Relaxed point defects in Bi2O3 (Pccn)

Each is one defect in a periodic cell, named by the atoms that it adds and removes. Nearby atoms may have rearranged, and its site needn't be the most stable one. Unless it was free, the lattice is the bulk crystal's, which may come from another functional.

One interstitial F atom (Bi32FO48, charge -1), loosely relaxed in r2SCAN:
81
Lattice="0 0 -11.2038 10.2353 0 -5.6019 0 -12.689 0" pbc="T T T"
O 9.641 -0.727 -15.819
Bi 10.046 -4.778 -15.03
Bi 7.923 -1.615 -14.972
O 7.096 -11.971 -14.936
O 6.409 -9.523 -14.074
O 9.055 -3.157 -13.903
O 9.711 -5.633 -13.065
Bi 7.477 -11.1 -12.959
Bi 5.337 -7.952 -12.956
O 4.459 -5.628 -13.006
O 8.352 -0.736 -13.003
O 1.934 -7.123 -12.19
Bi 2.674 -4.786 -12.244
Bi 7.971 -4.679 -12.177
Bi 4.838 -1.682 -12.177
Bi 10.14 -1.578 -12.248
O 5.752 -11.981 -12.141
O 7.061 -7.062 -12.143
O 1.26 -9.525 -11.293
O 6.407 -9.522 -11.288
O 9.212 -3.218 -11.105
O 3.602 -3.143 -11.104
F 6.4 -3.168 -10.887
O 3.056 -5.633 -10.263
O 9.776 -0.739 -10.257
Bi 0.215 -11.092 -10.171
Bi 5.345 -11.106 -10.182
Bi 2.338 -7.953 -10.197
Bi 7.475 -7.936 -10.187
O 8.364 -5.634 -10.241
O 4.443 -0.723 -10.243
Bi 4.825 -4.734 -9.467
Bi 7.993 -1.625 -9.469
O 7.077 -11.965 -9.36
O 1.962 -11.936 -9.354
O 0.587 -7.104 -9.388
O 5.74 -7.085 -9.36
Bi 10.085 -4.779 -9.379
Bi 2.726 -1.584 -9.382
O 1.293 -9.492 -8.49
O 6.41 -9.524 -8.479
O 3.815 -3.16 -8.298
O 8.987 -3.21 -8.298
O 8.343 -0.717 -7.455
Bi 7.486 -11.11 -7.392
Bi 2.368 -11.044 -7.385
Bi 0.207 -7.905 -7.382
Bi 5.328 -7.94 -7.393
O 9.634 -5.653 -7.397
O 4.476 -5.643 -7.448
O 3.177 -0.71 -7.4
O 0.631 -11.925 -6.592
Bi 2.776 -4.761 -6.594
Bi 7.893 -4.75 -6.619
Bi 4.912 -1.614 -6.617
Bi 10.032 -1.606 -6.593
O 5.768 -11.982 -6.537
O 1.954 -7.081 -6.538
O 7.045 -7.068 -6.539
O 1.321 -9.535 -5.691
O 6.408 -9.527 -5.673
O 3.883 -3.208 -5.499
O 8.913 -3.15 -5.499
Bi 0.237 -11.102 -4.591
Bi 5.362 -11.11 -4.569
Bi 2.356 -7.962 -4.567
Bi 7.448 -7.938 -4.568
O 3.165 -5.637 -4.616
O 8.273 -5.606 -4.628
O 4.534 -0.756 -4.628
O 1.991 -11.949 -3.788
O 0.602 -7.123 -3.756
Bi 4.881 -4.749 -3.769
Bi 2.761 -1.585 -3.821
O 5.71 -7.082 -3.734
O 1.29 -9.556 -2.888
O 3.748 -3.212 -2.697
O 3.085 -0.732 -1.853
Bi 2.368 -11.153 -1.779
Bi 0.204 -8.011 -1.782
O 0.615 -11.971 -0.939

One interstitial F atom (Bi32FO48, charge +1), loosely relaxed in r2SCAN:
81
Lattice="0 0 -11.2038 10.2353 0 -5.6019 0 -12.689 0" pbc="T T T"
O 9.702 -0.729 -15.846
Bi 10.05 -4.785 -15.075
Bi 7.952 -1.636 -15.088
O 7.124 -11.972 -15.03
O 6.517 -9.537 -14.178
O 9.009 -3.181 -13.954
O 4.351 -5.842 -13.246
Bi 7.538 -11.137 -13.051
Bi 5.353 -8.018 -13.109
O 9.634 -5.613 -13.088
O 8.282 -0.752 -13.079
O 3.247 -0.74 -12.977
Bi 7.906 -4.672 -12.288
O 5.777 -11.981 -12.199
O 6.998 -7.018 -12.228
Bi 2.88 -4.816 -12.204
Bi 10.05 -1.565 -12.249
Bi 5.055 -1.494 -12.197
O 1.902 -7.024 -12.14
O 6.423 -9.477 -11.352
O 1.232 -9.516 -11.324
O 4.615 -3.8 -11.162
O 8.986 -3.148 -11.142
O 8.368 -5.624 -10.37
O 4.47 -0.808 -10.252
O 9.682 -0.71 -10.279
Bi 0.166 -11.097 -10.217
Bi 5.357 -10.98 -10.238
Bi 2.259 -7.986 -10.173
Bi 7.405 -7.769 -10.25
O 2.941 -5.656 -10.141
Bi 10.072 -4.743 -9.485
Bi 7.939 -1.638 -9.45
O 1.941 -11.916 -9.379
O 7.045 -11.911 -9.413
O 0.495 -7.132 -9.391
O 5.649 -6.807 -9.387
Bi 2.642 -1.413 -9.415
Bi 4.649 -4.809 -9.303
F 6.46 -3.804 -8.86
O 6.297 -9.453 -8.573
O 1.208 -9.505 -8.497
O 3.636 -3.203 -8.388
O 9.102 -3.112 -8.342
Bi 7.448 -11.106 -7.457
O 9.658 -5.593 -7.517
O 3.105 -0.713 -7.462
O 8.313 -0.686 -7.473
Bi 2.298 -10.992 -7.361
Bi 0.136 -7.899 -7.377
Bi 5.341 -7.971 -7.331
O 4.424 -5.562 -7.335
O 7.104 -7.058 -6.671
Bi 7.929 -4.687 -6.686
Bi 10.064 -1.567 -6.674
O 5.738 -11.971 -6.582
O 0.581 -11.928 -6.588
O 1.901 -7.058 -6.587
Bi 2.621 -4.721 -6.554
Bi 4.846 -1.601 -6.627
O 6.324 -9.449 -5.771
O 1.299 -9.546 -5.704
O 9.011 -3.135 -5.55
O 3.75 -3.146 -5.509
Bi 7.527 -7.897 -4.681
O 8.295 -5.611 -4.7
O 4.496 -0.722 -4.661
Bi 0.213 -11.128 -4.573
Bi 5.371 -11.09 -4.608
Bi 2.335 -7.951 -4.608
O 3.082 -5.593 -4.637
O 5.773 -7.091 -3.857
Bi 4.873 -4.783 -3.865
O 0.587 -7.083 -3.819
O 1.955 -11.973 -3.728
Bi 2.812 -1.616 -3.736
O 1.331 -9.466 -2.905
O 3.931 -3.19 -2.642
Bi 2.338 -11.044 -1.782
Bi 0.197 -7.9 -1.827
O 0.59 -11.926 -0.991

One interstitial F atom (Bi32FO48, atomic moments summing to 0.9 μB), loosely relaxed in r2SCAN:
81
Lattice="0 0 -11.2038 10.2353 0 -5.6019 0 -12.689 0" pbc="T T T"
O 9.691 -0.731 -15.846
Bi 10.025 -4.771 -15.058
Bi 7.935 -1.602 -15.067
O 7.099 -11.959 -15.009
O 6.439 -9.517 -14.139
O 8.955 -3.197 -13.95
O 4.467 -5.668 -13.094
O 9.617 -5.636 -13.074
O 8.323 -0.733 -13.083
Bi 7.493 -11.097 -13.032
Bi 5.347 -7.968 -13.033
Bi 2.764 -4.778 -12.265
Bi 7.911 -4.706 -12.25
Bi 10.085 -1.586 -12.28
O 5.762 -11.968 -12.193
O 1.921 -7.067 -12.215
O 7.051 -7.042 -12.199
Bi 4.963 -1.596 -12.216
O 1.254 -9.507 -11.339
O 6.417 -9.493 -11.334
O 9.045 -3.183 -11.156
O 3.982 -3.302 -11.111
O 2.984 -5.637 -10.272
O 8.3 -5.593 -10.277
O 4.513 -0.748 -10.258
O 9.778 -0.743 -10.297
Bi 0.202 -11.086 -10.223
Bi 5.363 -11.066 -10.229
Bi 2.303 -7.94 -10.22
Bi 7.454 -7.872 -10.223
Bi 10.084 -4.779 -9.483
Bi 7.99 -1.646 -9.455
Bi 2.701 -1.495 -9.473
O 1.969 -11.92 -9.419
O 7.093 -11.931 -9.408
O 0.545 -7.114 -9.394
O 5.704 -6.986 -9.376
Bi 4.696 -4.725 -9.354
F 6.344 -3.341 -8.56
O 1.251 -9.519 -8.524
O 6.385 -9.481 -8.54
O 3.547 -3.229 -8.33
O 9.161 -3.13 -8.348
O 9.677 -5.628 -7.506
O 3.122 -0.711 -7.504
O 8.356 -0.712 -7.484
Bi 7.478 -11.102 -7.443
Bi 2.35 -11.044 -7.416
Bi 5.332 -7.962 -7.387
Bi 0.176 -7.95 -7.402
O 4.371 -5.632 -7.408
Bi 7.943 -4.708 -6.696
Bi 4.845 -1.636 -6.668
Bi 10.085 -1.591 -6.652
O 0.63 -11.956 -6.62
O 5.76 -11.978 -6.597
O 1.908 -7.084 -6.576
O 7.049 -7.046 -6.61
Bi 2.64 -4.756 -6.558
O 1.31 -9.563 -5.733
O 6.36 -9.483 -5.745
O 3.778 -3.181 -5.517
O 9.008 -3.154 -5.549
O 8.293 -5.614 -4.698
O 4.497 -0.73 -4.688
Bi 0.237 -11.161 -4.614
Bi 5.353 -11.108 -4.632
Bi 2.336 -7.987 -4.608
Bi 7.473 -7.91 -4.643
O 3.104 -5.619 -4.596
O 2 -11.961 -3.763
O 0.569 -7.134 -3.837
O 5.736 -7.072 -3.797
Bi 4.881 -4.76 -3.849
Bi 2.789 -1.592 -3.795
O 1.328 -9.502 -2.919
O 3.886 -3.164 -2.698
Bi 2.364 -11.07 -1.792
Bi 0.197 -7.956 -1.835
O 3.208 -0.738 -1.808
O 0.617 -11.939 -0.997

One interstitial Li atom (Bi32LiO48, charge +1), loosely relaxed in r2SCAN:
81
Lattice="0 0 -11.2038 10.2353 0 -5.6019 0 -12.689 0" pbc="T T T"
O 9.655 -0.754 -15.86
Bi 10.032 -4.774 -15.067
Bi 7.914 -1.651 -15.067
O 7.115 -12.026 -14.977
O 6.673 -9.553 -14.166
O 8.993 -3.202 -13.94
Bi 5.375 -8.217 -13.177
O 9.595 -5.641 -13.098
O 8.302 -0.79 -13.071
Bi 7.556 -11.233 -12.985
O 4.44 -5.692 -13.003
Bi 7.924 -4.686 -12.26
O 5.745 -12.003 -12.193
Bi 2.75 -4.731 -12.182
Bi 4.892 -1.608 -12.17
Bi 10.058 -1.59 -12.222
O 1.876 -7.039 -12.072
O 6.723 -7 -12.062
O 6.4 -9.548 -11.377
O 1.249 -9.535 -11.278
Li 5.113 -6.344 -11.214
O 8.976 -3.165 -11.136
O 3.797 -3.153 -11.034
O 3.47 -5.697 -10.348
O 8.338 -5.66 -10.341
O 9.627 -0.732 -10.26
Bi 0.163 -11.107 -10.192
Bi 5.321 -11.101 -10.237
Bi 2.295 -8.005 -10.151
Bi 7.45 -7.971 -10.237
O 4.471 -0.706 -10.214
O 7.046 -11.966 -9.393
O 5.765 -7.009 -9.409
Bi 10.031 -4.78 -9.438
Bi 7.894 -1.606 -9.432
Bi 2.656 -1.466 -9.422
O 1.92 -11.907 -9.341
O 0.614 -7.063 -9.317
Bi 4.833 -4.487 -9.239
O 6.398 -9.487 -8.561
O 1.225 -9.498 -8.471
O 8.95 -3.192 -8.343
O 3.545 -3.144 -8.243
Bi 5.319 -7.902 -7.458
O 9.599 -5.628 -7.476
O 8.305 -0.719 -7.478
Bi 7.454 -11.077 -7.436
O 4.419 -5.576 -7.401
O 3.104 -0.673 -7.43
Bi 2.306 -11.045 -7.346
Bi 0.18 -7.927 -7.346
Bi 7.882 -4.718 -6.661
Bi 10.037 -1.594 -6.653
O 5.752 -11.989 -6.562
O 0.568 -11.946 -6.552
O 7.052 -7.042 -6.642
Bi 4.822 -1.586 -6.604
O 1.918 -7.08 -6.509
Bi 2.686 -4.764 -6.497
O 6.4 -9.519 -5.758
O 1.245 -9.53 -5.667
O 3.823 -3.184 -5.451
O 8.975 -3.171 -5.542
Bi 7.527 -7.935 -4.707
O 8.291 -5.616 -4.7
Bi 0.188 -11.109 -4.554
Bi 5.398 -11.117 -4.608
O 3.157 -5.654 -4.562
O 4.475 -0.713 -4.646
Bi 2.333 -7.982 -4.549
O 5.787 -7.126 -3.811
Bi 2.768 -1.618 -3.773
O 1.924 -11.978 -3.732
O 0.613 -7.078 -3.732
Bi 4.894 -4.797 -3.748
O 1.279 -9.506 -2.864
O 3.816 -3.212 -2.645
Bi 2.332 -11.095 -1.774
Bi 0.188 -7.929 -1.769
O 3.177 -0.733 -1.816
O 0.599 -11.969 -0.948

One interstitial Zn atom (Bi32O48Zn, charge +2), loosely relaxed in r2SCAN:
81
Lattice="0 0 -11.2038 10.2353 0 -5.6019 0 -12.689 0" pbc="T T T"
O 9.685 -0.763 -15.842
Bi 10.061 -4.778 -15.085
Bi 7.937 -1.678 -15.079
O 7.142 -12.051 -15.005
O 6.753 -9.593 -14.209
O 9.031 -3.208 -13.943
Bi 5.419 -8.326 -13.246
O 9.646 -5.621 -13.098
O 8.301 -0.828 -13.064
Bi 7.607 -11.295 -13.002
O 4.407 -5.647 -12.944
Bi 7.986 -4.643 -12.274
O 5.768 -12.013 -12.196
Bi 2.7 -4.658 -12.176
Bi 4.875 -1.582 -12.154
Bi 10.095 -1.568 -12.227
O 6.729 -7.037 -12.09
O 1.875 -7.019 -12.043
O 6.468 -9.567 -11.407
O 1.214 -9.532 -11.271
Zn 5.132 -6.339 -11.202
O 9.026 -3.153 -11.135
O 3.761 -3.123 -11
O 8.375 -5.673 -10.368
O 3.523 -5.656 -10.325
O 9.66 -0.728 -10.257
Bi 0.139 -11.113 -10.181
Bi 5.359 -11.105 -10.249
Bi 7.544 -8.038 -10.238
O 4.463 -0.677 -10.206
Bi 2.261 -8.044 -10.134
O 5.85 -7.037 -9.463
O 7.078 -11.967 -9.394
Bi 10.057 -4.789 -9.445
Bi 7.925 -1.616 -9.443
Bi 2.617 -1.388 -9.408
O 1.931 -11.855 -9.344
O 0.605 -7.058 -9.311
Bi 4.811 -4.348 -9.162
O 6.52 -9.453 -8.58
O 1.207 -9.475 -8.465
O 8.977 -3.189 -8.348
O 3.459 -3.097 -8.202
Bi 5.376 -7.94 -7.464
O 9.625 -5.609 -7.471
O 8.314 -0.725 -7.478
Bi 7.5 -11.113 -7.434
O 4.412 -5.556 -7.41
O 3.082 -0.636 -7.403
Bi 2.294 -11.005 -7.326
Bi 0.178 -7.901 -7.328
O 7.07 -7.009 -6.665
Bi 7.901 -4.692 -6.675
Bi 10.057 -1.583 -6.655
O 5.765 -11.982 -6.575
O 0.544 -11.919 -6.565
Bi 4.801 -1.567 -6.586
O 1.936 -7.086 -6.493
Bi 2.676 -4.791 -6.464
O 6.374 -9.473 -5.787
O 1.235 -9.525 -5.657
O 8.999 -3.161 -5.544
O 3.857 -3.212 -5.418
Bi 7.555 -7.898 -4.737
O 8.305 -5.602 -4.709
Bi 5.426 -11.117 -4.621
O 4.464 -0.703 -4.633
Bi 0.176 -11.103 -4.546
Bi 2.335 -7.996 -4.527
O 3.165 -5.676 -4.533
O 5.819 -7.128 -3.797
Bi 2.736 -1.577 -3.767
O 1.919 -11.964 -3.724
O 0.614 -7.077 -3.729
Bi 4.865 -4.743 -3.748
O 1.259 -9.499 -2.854
O 3.726 -3.232 -2.624
Bi 2.31 -11.072 -1.76
Bi 0.184 -7.897 -1.755
O 3.157 -0.721 -1.808
O 0.574 -11.956 -0.946

One interstitial Zn atom (Bi32O48Zn), loosely relaxed in r2SCAN:
81
Lattice="0 0 -11.2038 10.2353 0 -5.6019 0 -12.689 0" pbc="T T T"
O 9.688 -0.666 -16.013
Bi 8.018 -1.674 -15.171
O 7.126 -12.095 -15.084
Bi 10.14 -4.767 -15.023
O 6.69 -9.5 -14.101
O 9.092 -3.156 -13.949
Bi 8.343 -11.101 -13.54
O 8.456 -0.696 -13.252
Bi 5.37 -8.095 -13.074
O 9.676 -5.646 -13.061
O 4.592 -5.631 -13.001
Bi 7.871 -4.875 -12.269
O 2.036 -7.037 -12.155
Bi 2.844 -4.707 -12.249
Bi 10.008 -1.672 -12.192
O 6.999 -7.157 -12.127
Bi 4.847 -1.448 -12.034
O 5.11 -11.844 -11.816
Zn 6.908 -11.071 -11.47
O 1.761 -9.603 -11.357
O 8.774 -3.153 -11.168
O 5.826 -9.393 -11.061
O 3.72 -3.058 -11.046
Bi 0.419 -11.029 -10.392
O 8.279 -5.694 -10.304
O 3.216 -5.565 -10.253
O 9.513 -0.737 -10.259
Bi 2.522 -7.883 -10.188
Bi 7.24 -8.024 -10.119
O 4.389 -0.794 -9.902
Bi 4.726 -11.209 -9.823
O 6.777 -11.827 -9.495
O 0.687 -7.108 -9.432
Bi 9.977 -4.798 -9.448
Bi 7.812 -1.669 -9.441
O 1.952 -12.019 -9.309
Bi 4.883 -4.699 -9.322
Bi 2.583 -1.68 -9.285
O 5.684 -6.952 -9.192
O 1.407 -9.513 -8.521
O 6.221 -9.44 -8.394
O 8.859 -3.23 -8.375
O 3.685 -3.227 -8.217
Bi 7.359 -11.023 -7.457
Bi 0.252 -7.962 -7.461
O 9.627 -5.641 -7.477
O 8.248 -0.715 -7.518
Bi 2.243 -11.118 -7.276
O 4.494 -5.565 -7.347
O 2.979 -0.808 -7.284
Bi 5.321 -7.834 -7.215
Bi 10.063 -1.515 -6.767
O 0.408 -11.921 -6.595
O 5.63 -11.899 -6.616
O 1.942 -7.077 -6.553
Bi 7.941 -4.738 -6.579
Bi 4.837 -1.562 -6.62
O 7.149 -7.062 -6.53
Bi 2.757 -4.733 -6.496
O 6.571 -9.578 -5.667
O 1.177 -9.529 -5.705
O 9.141 -3.178 -5.577
O 3.903 -3.18 -5.445
Bi 2.324 -7.995 -4.6
Bi 7.587 -7.96 -4.556
O 3.217 -5.645 -4.559
O 8.375 -5.585 -4.61
O 4.54 -0.712 -4.633
Bi 0.145 -11.117 -4.548
Bi 5.44 -11.09 -4.547
O 1.96 -11.987 -3.948
O 5.817 -7.094 -3.82
Bi 4.99 -4.798 -3.774
Bi 2.854 -1.682 -3.81
O 0.647 -7.047 -3.726
O 1.289 -9.498 -2.95
O 3.974 -3.166 -2.656
Bi 2.509 -11.109 -1.991
Bi 0.314 -7.924 -1.769
O 3.136 -0.743 -1.844
O 0.759 -11.954 -1.153

One interstitial Zn atom (Bi32O48Zn, charge +1, atomic moments summing to 0.7 μB), loosely relaxed in r2SCAN:
81
Lattice="0 0 -11.2038 10.2353 0 -5.6019 0 -12.689 0" pbc="T T T"
O 9.712 -0.751 -15.845
Bi 7.972 -1.658 -15.069
O 7.15 -12.027 -14.972
Bi 10.085 -4.787 -15.017
O 6.664 -9.575 -14.128
O 9.039 -3.197 -13.911
Bi 5.316 -8.288 -13.176
O 8.334 -0.791 -13.07
Bi 7.564 -11.271 -12.966
O 4.317 -5.61 -13.005
O 9.622 -5.645 -13.05
Bi 7.96 -4.629 -12.263
O 5.759 -12.046 -12.163
O 1.807 -7.076 -12.158
Bi 2.555 -4.714 -12.198
Bi 4.758 -1.673 -12.176
Bi 10.101 -1.562 -12.209
O 6.574 -6.97 -12.007
O 6.333 -9.529 -11.364
O 1.213 -9.524 -11.309
O 3.359 -2.957 -11.151
Zn 5.049 -6.121 -11.14
O 9.005 -3.143 -11.124
O 3.328 -5.697 -10.419
O 8.285 -5.626 -10.326
O 9.656 -0.715 -10.253
Bi 5.313 -11.183 -10.226
Bi 0.204 -11.1 -10.175
Bi 2.294 -7.968 -10.219
Bi 7.446 -8.021 -10.219
O 4.437 -0.723 -10.208
Bi 10.036 -4.817 -9.453
O 7.073 -11.978 -9.38
O 1.984 -11.905 -9.37
Bi 7.944 -1.632 -9.409
Bi 2.656 -1.539 -9.376
O 0.609 -7.074 -9.333
O 5.817 -7.004 -9.335
Bi 5.276 -4.427 -8.949
O 1.273 -9.503 -8.492
O 6.531 -9.447 -8.544
O 9.024 -3.193 -8.319
O 3.763 -3.109 -8.263
O 9.6 -5.661 -7.493
O 8.354 -0.725 -7.458
Bi 2.355 -11.065 -7.368
Bi 7.539 -11.115 -7.436
Bi 0.219 -7.963 -7.361
Bi 5.39 -7.983 -7.372
O 4.486 -5.63 -7.375
O 3.139 -0.68 -7.362
O 5.802 -11.961 -6.582
O 0.582 -11.928 -6.594
O 7.067 -7.01 -6.571
Bi 2.735 -4.762 -6.566
Bi 7.944 -4.691 -6.614
Bi 4.889 -1.587 -6.62
Bi 10.114 -1.578 -6.644
O 1.94 -7.068 -6.531
O 1.271 -9.51 -5.698
O 6.449 -9.494 -5.737
O 3.877 -3.203 -5.487
O 9.078 -3.168 -5.512
Bi 0.196 -11.071 -4.591
Bi 5.433 -11.13 -4.618
Bi 2.316 -7.949 -4.556
Bi 7.545 -7.888 -4.64
O 3.116 -5.628 -4.601
O 8.324 -5.601 -4.626
O 4.553 -0.72 -4.642
Bi 2.772 -1.545 -3.857
O 1.941 -11.926 -3.788
O 0.541 -7.115 -3.787
O 5.775 -7.13 -3.759
Bi 4.827 -4.735 -3.758
O 1.223 -9.523 -2.902
O 3.719 -3.178 -2.698
O 3.194 -0.639 -1.924
Bi 2.326 -11.071 -1.802
Bi 0.115 -7.969 -1.803
O 0.617 -11.965 -0.954

One interstitial Mg atom (Bi32MgO48, charge +2), loosely relaxed in r2SCAN:
81
Lattice="0 0 -11.2038 10.2353 0 -5.6019 0 -12.689 0" pbc="T T T"
O 9.691 -0.762 -15.847
Bi 10.073 -4.779 -15.095
Bi 7.945 -1.679 -15.082
O 7.149 -12.058 -15.002
O 6.79 -9.59 -14.216
O 9.046 -3.21 -13.949
Bi 5.444 -8.335 -13.263
O 9.668 -5.613 -13.097
O 8.311 -0.834 -13.065
Bi 7.615 -11.303 -12.998
O 4.425 -5.65 -12.935
Bi 8.003 -4.635 -12.29
O 5.769 -12.015 -12.2
Bi 2.712 -4.662 -12.161
Bi 10.106 -1.564 -12.223
O 6.72 -7.044 -12.096
Bi 4.879 -1.582 -12.148
O 1.88 -7.021 -12.038
O 6.474 -9.576 -11.412
O 1.217 -9.532 -11.266
Mg 5.144 -6.324 -11.2
O 9.028 -3.151 -11.14
O 3.762 -3.114 -10.993
O 8.363 -5.667 -10.376
Bi 5.359 -11.104 -10.252
Bi 7.537 -8.031 -10.252
O 3.536 -5.65 -10.321
O 9.661 -0.73 -10.254
Bi 0.134 -11.111 -10.185
O 4.466 -0.675 -10.198
Bi 2.253 -8.045 -10.123
O 5.836 -7.032 -9.472
O 7.078 -11.969 -9.398
Bi 10.05 -4.792 -9.445
Bi 7.923 -1.613 -9.443
Bi 2.61 -1.374 -9.415
O 1.924 -11.846 -9.341
O 0.591 -7.063 -9.312
Bi 4.77 -4.337 -9.13
O 6.512 -9.456 -8.59
O 1.199 -9.471 -8.459
O 8.973 -3.191 -8.35
O 3.4 -3.103 -8.193
Bi 5.376 -7.929 -7.484
O 9.623 -5.61 -7.47
O 8.313 -0.726 -7.479
Bi 7.497 -11.107 -7.439
O 4.39 -5.55 -7.385
O 3.075 -0.627 -7.408
Bi 2.288 -11.002 -7.321
Bi 0.169 -7.899 -7.321
O 7.074 -7.007 -6.682
Bi 7.903 -4.687 -6.674
Bi 10.06 -1.58 -6.663
O 5.769 -11.989 -6.574
O 0.539 -11.917 -6.56
Bi 4.785 -1.564 -6.58
O 1.929 -7.088 -6.487
Bi 2.652 -4.791 -6.437
O 6.389 -9.482 -5.797
O 1.225 -9.524 -5.653
O 9.011 -3.161 -5.548
O 3.836 -3.201 -5.407
Bi 7.565 -7.898 -4.757
O 8.309 -5.598 -4.709
Bi 5.438 -11.118 -4.624
O 4.459 -0.697 -4.632
Bi 0.173 -11.105 -4.537
Bi 2.329 -8 -4.522
O 3.152 -5.674 -4.506
O 5.828 -7.135 -3.815
Bi 2.74 -1.587 -3.757
O 1.92 -11.963 -3.722
O 0.607 -7.081 -3.728
Bi 4.866 -4.759 -3.73
O 1.259 -9.497 -2.85
O 3.741 -3.229 -2.613
Bi 2.314 -11.075 -1.76
Bi 0.186 -7.897 -1.75
O 3.161 -0.72 -1.8
O 0.575 -11.953 -0.947

One interstitial Mg atom (Bi32MgO48), loosely relaxed in r2SCAN:
81
Lattice="0 0 -11.2038 10.2353 0 -5.6019 0 -12.689 0" pbc="T T T"
O 9.633 -0.696 -15.83
Bi 10.032 -4.796 -15.102
O 7.018 -11.918 -14.967
Bi 7.957 -1.611 -14.933
O 6.187 -9.463 -14.102
O 9.121 -3.155 -13.926
Bi 7.523 -10.801 -13.17
O 9.639 -5.701 -13.166
O 4.461 -5.553 -13.081
Bi 5.291 -7.745 -12.952
O 8.448 -0.764 -12.949
O 1.973 -7.084 -12.209
Bi 2.72 -4.761 -12.189
Bi 4.85 -1.684 -12.241
O 7.061 -6.908 -12.141
Bi 8.205 -4.553 -12.134
O 6.278 -12.065 -11.978
O 6.548 -9.462 -11.359
O 1.254 -9.497 -11.322
O 9.812 -3.441 -11.233
O 3.815 -3.18 -11.105
Mg 7.783 -0.355 -11.016
O 9.658 -0.54 -10.498
O 4.562 -0.73 -10.268
Bi 0.229 -11.068 -10.178
Bi 5.427 -10.962 -10.242
Bi 2.372 -7.951 -10.225
Bi 7.538 -7.782 -10.225
O 3.158 -5.632 -10.248
O 8.458 -5.563 -10.192
O 2.044 -11.869 -9.487
Bi 2.758 -1.512 -9.482
O 7.05 -11.99 -9.378
O 0.635 -7.088 -9.409
O 5.776 -7.021 -9.346
Bi 10.21 -4.751 -9.312
Bi 4.849 -4.698 -9.339
Bi 7.235 -2.117 -8.89
O 1.361 -9.459 -8.55
O 6.329 -9.575 -8.537
O 8.93 -3.281 -8.277
O 3.69 -3.149 -8.302
Bi 2.49 -11.007 -7.484
O 3.126 -0.651 -7.507
Bi 7.431 -11.14 -7.388
Bi 5.311 -7.951 -7.425
Bi 0.254 -7.934 -7.421
O 4.427 -5.607 -7.411
O 8.138 -0.768 -7.378
O 9.695 -5.651 -7.298
O 0.739 -11.845 -6.717
Bi 0.109 -1.514 -6.656
O 5.678 -11.983 -6.581
O 7.038 -7.091 -6.578
Bi 2.628 -4.76 -6.631
Bi 7.891 -4.769 -6.628
Bi 4.769 -1.625 -6.565
Bi 9.933 -1.564 -6.628
O 1.948 -7.057 -6.548
O 1.464 -9.528 -5.739
O 6.354 -9.515 -5.714
O 3.625 -3.155 -5.472
O 8.871 -3.125 -5.496
Bi 0.272 -11.076 -4.702
Bi 5.256 -11.107 -4.626
Bi 2.372 -7.933 -4.558
Bi 7.396 -7.904 -4.601
O 3.055 -5.582 -4.618
O 8.236 -5.62 -4.626
O 4.409 -0.698 -4.56
Bi 4.796 -4.668 -3.869
O 0.579 -7.098 -3.79
O 5.676 -7.005 -3.76
O 1.931 -11.941 -3.732
Bi 2.665 -1.537 -3.74
O 1.314 -9.471 -2.91
O 3.774 -3.131 -2.679
Bi 2.289 -11.04 -1.76
Bi 0.195 -7.932 -1.785
O 3.134 -0.695 -1.765
O 0.521 -11.91 -0.983

One interstitial Mg atom (Bi32MgO48, charge +1, atomic moments summing to 0.7 μB), loosely relaxed in r2SCAN:
81
Lattice="0 0 -11.2038 10.2353 0 -5.6019 0 -12.689 0" pbc="T T T"
O 9.689 -0.754 -15.843
Bi 10.069 -4.785 -15.072
Bi 7.946 -1.673 -15.079
O 7.14 -12.044 -14.987
O 6.781 -9.566 -14.176
O 9.024 -3.214 -13.94
Bi 5.426 -8.309 -13.221
O 9.65 -5.623 -13.08
O 8.318 -0.822 -13.068
Bi 7.607 -11.287 -12.986
O 4.417 -5.645 -12.923
Bi 7.98 -4.641 -12.28
O 5.763 -12.001 -12.203
Bi 4.871 -1.605 -12.165
Bi 10.097 -1.571 -12.206
O 1.844 -7.029 -12.103
Bi 2.695 -4.694 -12.107
O 6.681 -7.02 -12.043
O 6.468 -9.574 -11.391
O 1.191 -9.504 -11.295
Mg 5.135 -6.223 -11.124
O 9.015 -3.162 -11.134
O 3.782 -3.109 -10.995
O 8.34 -5.657 -10.352
O 3.422 -5.708 -10.33
O 9.649 -0.723 -10.256
Bi 0.14 -11.081 -10.195
Bi 5.336 -11.119 -10.249
Bi 2.269 -7.975 -10.175
Bi 7.517 -8.035 -10.226
O 4.452 -0.662 -10.225
Bi 10.052 -4.793 -9.456
O 7.042 -11.979 -9.37
O 1.927 -11.852 -9.379
O 5.82 -7.052 -9.441
Bi 7.892 -1.628 -9.409
Bi 2.612 -1.407 -9.438
O 0.592 -7.063 -9.313
Bi 4.978 -4.223 -9.092
O 6.484 -9.455 -8.565
O 1.175 -9.5 -8.477
O 9.005 -3.186 -8.341
O 3.403 -3.129 -8.225
Bi 5.354 -7.896 -7.464
O 9.622 -5.629 -7.494
O 8.312 -0.725 -7.462
O 3.078 -0.629 -7.45
Bi 7.475 -11.086 -7.425
Bi 2.299 -11.016 -7.358
O 4.492 -5.519 -7.383
Bi 0.195 -7.924 -7.323
O 7.076 -7.022 -6.662
Bi 7.91 -4.688 -6.677
Bi 10.063 -1.578 -6.657
O 5.758 -11.985 -6.563
O 0.561 -11.933 -6.57
Bi 4.796 -1.585 -6.618
O 1.98 -7.12 -6.534
Bi 2.713 -4.791 -6.495
O 6.388 -9.495 -5.766
O 1.244 -9.535 -5.67
O 9.014 -3.16 -5.541
O 3.843 -3.206 -5.429
Bi 7.561 -7.909 -4.733
O 8.315 -5.608 -4.697
Bi 0.183 -11.121 -4.554
Bi 5.417 -11.137 -4.609
O 4.47 -0.702 -4.628
Bi 2.345 -8.001 -4.543
O 3.164 -5.678 -4.53
O 0.599 -7.103 -3.781
O 5.83 -7.128 -3.785
Bi 2.756 -1.598 -3.765
O 1.926 -11.969 -3.726
Bi 4.866 -4.767 -3.716
O 1.277 -9.506 -2.874
O 3.779 -3.204 -2.62
Bi 2.314 -11.08 -1.763
Bi 0.162 -7.929 -1.796
O 3.152 -0.723 -1.801
O 0.571 -11.948 -0.959
